Relaxed surfaces of Cu2CrFe3O8 (P2221)

Miller indices refer to the conventional cell with roughly a = 5.8 Å, b = 5.8 Å, c = 8.7 Å. A slab's termination, or an adsorbate's site, needn't be the most stable one. Unless it was free, the lattice is the bulk crystal's, which may come from another functional.

A (001) slab (4 Cr, 8 Cu, 12 Fe and 32 O atoms, net moment 0.8 μB), relaxed in r2SCAN with the first 28 atoms held:
56
Lattice="5.7682 0 0 0 5.7815 0 0 0 30.614" pbc="T T F"
O 2.959 1.475 11.495
O 5.65 4.31 11.48
Cu 4.338 0 11.561
O 5.65 1.471 11.642
Cr 4.339 2.891 11.561
O 2.959 4.307 11.627
Fe 1.434 1.481 12.669
O 4.309 2.972 13.591
O 1.454 5.683 13.625
Cu 0 4.354 13.731
Fe 2.884 4.405 13.731
O 4.314 5.683 13.837
O 1.459 2.972 13.872
Fe 4.334 1.481 14.793
O 0.119 1.471 15.821
O 2.809 4.307 15.836
Cu 1.43 0 15.901
Cr 1.43 2.891 15.901
O 2.809 1.475 15.967
O 0.119 4.31 15.982
Fe 4.334 4.301 17.009
O 1.459 2.81 17.931
O 4.314 0.099 17.966
Cu 0 1.427 18.071
Fe 2.884 1.377 18.071
O 1.454 0.099 18.177
O 4.309 2.81 18.212
Fe 1.434 4.301 19.134
O 0.536 1.674 6.751
Cu 1.548 0.059 7.093
O 2.738 4.251 7.213
O 0.201 4.385 7.251
O 2.782 1.504 7.445
Cr 1.418 2.964 7.425
Fe 4.371 4.268 8.206
O 4.37 0.03 9.254
Fe 2.956 1.322 9.319
O 1.407 2.825 9.285
Cu 0.004 1.397 9.4
O 1.449 0.119 9.523
O 4.344 2.789 9.508
Fe 1.431 4.342 10.472
O 2.991 1.475 20.194
Cr 4.359 2.915 20.221
O 5.671 4.308 20.172
Cu 4.353 5.756 20.156
O 2.952 4.319 20.32
O 5.645 1.455 20.541
Fe 1.548 1.477 21.455
O 4.318 3.018 22.25
Fe 2.81 4.389 22.32
O 1.486 3.007 22.513
O 1.433 5.704 22.498
Fe 4.905 1.3 22.582
Cu 0.023 4.295 22.56
O 4.303 5.432 23.007

A (110) slab (6 Cr, 12 Cu, 18 Fe and 48 O atoms), relaxed in r2SCAN:
84
Lattice="8.1669 0 0 0 8.6806 0 0 0 26.5918" pbc="T T F"
O 7.221 6.248 7.739
O 0.614 8.459 7.844
Fe 6.808 8.015 7.882
O 5.147 0.121 8.024
Cu 5.092 2.192 8.093
O 7.056 2.359 8.111
Cu 3.125 8.603 8.116
O 5.148 4.229 8.197
Cr 0.982 6.513 8.228
O 2.89 6.673 8.224
O 3.209 1.807 8.255
Fe 7.076 4.277 8.29
O 0.844 4.605 8.322
Fe 0.086 1.232 8.997
Fe 4.006 5.381 9.093
O 7.008 8.583 9.84
O 0.832 6.687 10.09
Fe 5.077 0.05 10.209
Cr 3.048 2.105 10.176
O 2.989 4.169 10.205
Cu 0.989 4.352 10.225
O 7.164 4.408 10.246
O 5.133 6.613 10.239
O 3.122 0.112 10.333
O 1.114 2.059 10.267
Cu 7.09 6.507 10.263
O 5.031 2.003 10.403
Fe 6.121 3.245 11.303
Fe 1.995 7.611 11.254
O 5.003 4.515 12.115
O 2.958 2.261 12.185
Fe 3.003 4.338 12.23
O 1.067 4.477 12.21
O 5.167 8.517 12.244
O 7.221 2.048 12.345
Cu 1.001 2.135 12.253
O 3.107 6.429 12.275
Cr 5.076 6.486 12.258
Cu 7.131 8.622 12.299
O 7.017 6.6 12.393
O 0.89 8.551 12.403
Fe 4.069 1.101 13.232
Fe 8.134 5.441 13.36
O 5.187 2.26 14.199
O 3.147 4.211 14.189
O 4.982 6.388 14.247
O 0.929 2.089 14.316
Cr 7.127 2.146 14.334
O 7.036 4.177 14.348
Cu 5.072 4.282 14.293
Cu 3.036 6.476 14.339
O 2.97 0.137 14.382
O 1.078 6.602 14.407
Fe 1.033 8.678 14.362
O 7.2 0.175 14.477
Fe 2.042 3.271 15.338
Fe 6.082 7.585 15.289
O 7.172 6.344 16.189
O 5.039 0.068 16.346
Cu 5.113 2.167 16.329
O 0.914 4.452 16.259
O 2.922 6.399 16.324
Cu 3.047 0.012 16.367
O 7.071 2.273 16.353
Fe 7.126 4.39 16.382
Cr 0.988 6.446 16.416
O 1.047 8.509 16.387
O 3.204 2.347 16.502
O 5.195 4.243 16.752
Fe 0.03 1.041 17.499
Fe 3.95 5.572 17.594
O 3.193 0.264 18.27
O 0.827 6.148 18.336
Fe 5.127 8.618 18.302
Cr 3.054 2.173 18.364
O 1.147 2.333 18.368
O 7.055 8.57 18.395
Cu 0.911 4.263 18.476
Cu 7.111 6.533 18.498
O 5.147 6.699 18.481
O 7.056 4.461 18.568
Fe 5.396 3.675 18.71
O 3.422 4.119 18.748
O 4.982 1.908 18.853

A (001) slab (4 Cr, 8 Cu, 12 Fe and 32 O atoms, net moment 0.7 μB), relaxed in r2SCAN with the first 28 atoms held:
56
Lattice="5.7682 0 0 0 5.7815 0 0 0 30.7194" pbc="T T F"
O 4.309 2.972 11.48
O 1.454 5.683 11.515
Cu 0 4.354 11.621
Fe 2.884 4.405 11.621
O 4.314 5.683 11.727
O 1.459 2.972 11.761
Fe 4.334 1.481 12.683
O 0.119 1.471 13.71
O 2.809 4.307 13.725
Cu 1.43 0 13.791
Cr 1.43 2.891 13.791
O 2.809 1.475 13.857
O 0.119 4.31 13.872
Fe 4.334 4.301 14.899
O 1.459 2.81 15.821
O 4.314 0.099 15.855
Cu 0 1.427 15.961
Fe 2.884 1.377 15.961
O 1.454 0.099 16.067
O 4.309 2.81 16.101
Fe 1.434 4.301 17.023
Cu 4.338 0 18.131
O 2.959 1.475 18.066
Cr 4.339 2.891 18.131
O 5.65 4.31 18.051
O 5.65 1.471 18.212
O 2.959 4.307 18.197
Fe 1.434 1.481 19.239
O 4.219 0.32 7.166
O 1.497 0.177 7.305
Cu 5.76 1.463 7.262
O 1.493 2.705 7.306
Fe 2.861 1.424 7.404
O 4.223 2.683 7.537
Fe 1.466 4.323 8.255
O 5.663 4.293 9.297
Cr 4.34 2.862 9.428
Cu 4.347 5.736 9.374
O 2.971 1.424 9.482
O 2.954 4.285 9.507
O 5.634 1.45 9.571
Fe 1.418 1.48 10.569
O 4.307 3.008 20.164
Cu 0.018 4.376 20.227
Fe 2.861 4.438 20.22
O 1.452 5.7 20.207
O 1.456 2.957 20.47
O 4.332 5.676 20.663
Fe 4.347 1.613 21.482
Cr 1.437 2.869 22.398
O 2.738 4.336 22.418
O 2.782 1.493 22.528
Cu 1.474 0.051 22.609
O 0.115 1.476 22.571
Fe 4.414 5.034 22.695
O 0.299 4.34 22.962

A (100) slab (4 Cr, 8 Cu, 12 Fe and 32 O atoms, net moment 1.6 μB), relaxed in r2SCAN with the first 28 atoms held:
56
Lattice="5.7682 0 0 0 8.6806 0 0 0 24.5651" pbc="T T F"
O 1.459 0.14 10.048
O 4.309 8.54 10.048
Cr 1.43 2.17 10.13
Cr 4.339 6.51 10.13
O 1.459 4.2 10.211
O 4.309 4.481 10.211
Fe 4.334 1.062 11.54
O 0.119 2.09 11.549
O 2.809 2.236 11.546
O 2.959 6.445 11.546
O 5.65 6.591 11.549
Fe 1.434 7.618 11.54
Cu 0 4.34 11.593
Fe 2.884 4.34 11.644
O 4.314 4.235 12.922
O 1.454 4.446 12.922
Cu 1.43 2.17 13.02
Cu 4.338 6.51 13.02
O 4.314 0.106 13.119
O 1.454 8.575 13.119
Cu 0 0 14.447
Fe 2.884 0 14.397
O 2.809 2.105 14.495
O 0.119 2.251 14.492
Fe 4.334 3.278 14.501
Fe 1.434 5.403 14.501
O 5.65 6.43 14.492
O 2.959 6.576 14.495
O 1.458 4.134 7.331
O 4.31 4.547 7.331
O 1.437 0.412 7.375
Cu 1.429 2.323 7.39
Cu 4.339 6.358 7.39
O 4.331 8.269 7.375
Fe 2.884 0 8.521
Cu 0 0 8.631
Fe 4.319 3.36 8.641
Fe 1.45 5.32 8.641
O 2.917 2.102 8.779
O 5.744 2.163 8.779
O 0.024 6.518 8.779
O 2.851 6.579 8.779
O 1.445 0.163 15.882
O 1.494 4.18 15.906
O 4.274 4.501 15.906
O 4.323 8.518 15.882
Cr 1.417 2.201 15.962
Cr 4.352 6.48 15.962
Fe 4.341 1.397 16.956
Fe 1.427 7.284 16.956
Fe 2.884 4.34 17.181
O 0.048 2.418 17.323
O 2.868 2.458 17.348
O 2.901 6.222 17.348
O 5.72 6.263 17.323
Cu 0 4.34 17.366

A (112) slab (8 Cr, 16 Cu, 24 Fe and 64 O atoms, net moment 2.3 μB), relaxed in r2SCAN with the first 44 atoms held:
112
Lattice="8.1669 0 0 0.0189 11.9185 0 0 0 26.1891" pbc="T T F"
O 7.191 4.563 11.491
O 2.949 7.553 11.517
Fe 4.091 0.114 11.591
Cu 0.991 1.613 11.614
O 3.009 1.706 11.612
O 3.001 4.437 11.575
Cu 0.991 4.578 11.63
Fe 4.038 6.047 11.619
O 7.208 7.497 11.599
Cr 1.018 7.56 11.627
Fe 6.135 9.094 11.614
Fe 1.062 10.579 11.585
Fe 6.087 3.093 11.658
O 2.977 10.581 11.738
O 7.208 10.679 11.684
O 7.19 1.596 11.75
O 0.921 0.183 13.039
O 1.055 9.092 12.961
O 5.18 0.105 13.1
Cr 7.111 0.214 13.101
Fe 2.993 3.155 13.143
O 1.078 3.307 13.135
Cu 7.138 6.162 13.113
O 0.939 6.296 13.088
O 5.031 9.017 13.092
Cu 3.064 9.156 13.098
O 5.014 3.259 13.237
O 5.12 6.165 13.206
O 7.075 1.639 14.549
O 3.098 1.765 14.465
O 7.023 4.755 14.491
Fe 1.994 0.295 14.632
Cu 5.065 1.78 14.604
Fe 8.112 3.249 14.593
O 3.115 4.699 14.573
Cr 5.092 4.762 14.601
Fe 2.042 6.296 14.588
Fe 5.136 7.781 14.559
Fe 0.017 9.235 14.565
Cu 5.084 10.733 14.588
O 7.102 10.826 14.586
O 7.051 7.783 14.712
O 3.116 7.881 14.658
O 3.116 10.716 14.724
O 0.85 0.146 7.166
O 1.171 8.754 7.199
Cu 7.267 11.809 7.331
Fe 2.907 8.854 7.433
O 4.869 8.959 7.36
O 5.334 11.804 7.459
O 3.236 7.225 8.339
O 7.047 10.25 8.528
Cr 5.138 10.32 8.517
Fe 1.956 0.069 8.554
Cu 5.126 4.411 8.647
O 7.015 4.548 8.616
Cu 5.14 7.403 8.584
Fe 0.017 8.787 8.584
O 3.112 10.396 8.623
O 6.976 1.51 8.678
O 3.231 4.277 8.685
O 7.033 7.369 8.739
Fe 5.045 1.336 8.773
O 3.174 1.491 8.772
Fe 7.932 3.028 8.912
Fe 2.479 5.837 9.207
Fe 7.087 5.953 10.011
Cu 7.148 0.003 10.11
O 5.025 2.815 10.118
O 1.134 2.902 10.099
Cr 3.063 2.946 10.068
O 5.097 6.094 10.088
O 4.999 9.194 10.099
O 0.93 11.827 10.112
O 5.207 11.833 10.068
O 1.099 8.962 10.223
Cu 3.073 9.073 10.177
O 0.949 6.046 10.273
O 5.18 6.306 15.948
Cu 7.187 6.256 15.98
O 4.99 9.3 15.977
O 5.187 0.486 16.126
O 1.098 3.412 16.131
Cu 3.061 3.419 16.094
O 4.985 3.491 16.065
O 0.947 6.164 16.093
O 1.076 9.214 16.139
Cr 3.028 9.295 16.135
O 0.953 0.566 16.18
Fe 7.094 0.493 16.256
Fe 3.761 0.343 17.228
Fe 6.385 9.492 17.185
O 7.253 2.009 17.437
Cu 1.017 10.836 17.423
O 2.927 1.938 17.482
Cr 0.993 2.116 17.463
O 2.974 7.935 17.475
O 2.891 10.708 17.493
O 7.12 4.991 17.588
Fe 4.173 6.549 17.617
Cu 1.06 7.898 17.627
O 7.323 11.006 17.559
Fe 5.995 3.375 17.67
Fe 1.159 5.035 17.738
O 7.287 7.985 17.749
O 3.052 5.117 17.804
Cr 7.008 6.433 18.646
O 1.252 3.444 18.814
Cu 3.169 3.471 18.928
O 0.647 6.486 18.993
O 4.944 3.249 19.088
O 5.37 6.616 19.102
